Relaxed crystal structures

PmRu2CP (Cmcm), relaxed in r2SCAN:
{"group": "Cmcm", "cell": {"a": 3.874, "b": 10.924, "c": 7.095}, "sites": [["Pm", "4c", 0, 0.454, 0.25], ["Ru", "8f", 0, 0.1667, 0.0541], ["C", "4a", 0, 0, 0], ["P", "4c", 0, 0.7296, 0.25]]}

RuC (F-43m), relaxed in r2SCAN:
{"group": "F-43m", "cell": {"a": 4.53}, "sites": [["Ru", "4a", 0, 0, 0], ["C", "4c", 0.25, 0.25, 0.25]]}

RuP (F-43m), relaxed in r2SCAN:
{"group": "F-43m", "cell": {"a": 5.181}, "sites": [["Ru", "4a", 0, 0, 0], ["P", "4c", 0.25, 0.25, 0.25]]}

Ru3P2 (Pn-3m), relaxed in r2SCAN:
{"group": "Pn-3m", "origin": 2, "cell": {"a": 5.4}, "sites": [["Ru", "6d", 0.25, 0.75, 0.75], ["P", "4b", 0, 0, 0]]}

PmRu2P2 (I4/mmm), relaxed in r2SCAN:
{"group": "I4/mmm", "cell": {"a": 4.048, "c": 9.866}, "sites": [["Pm", "2a", 0, 0, 0], ["Ru", "4d", 0, 0.5, 0.25], ["P", "4e", 0, 0, 0.3692]]}
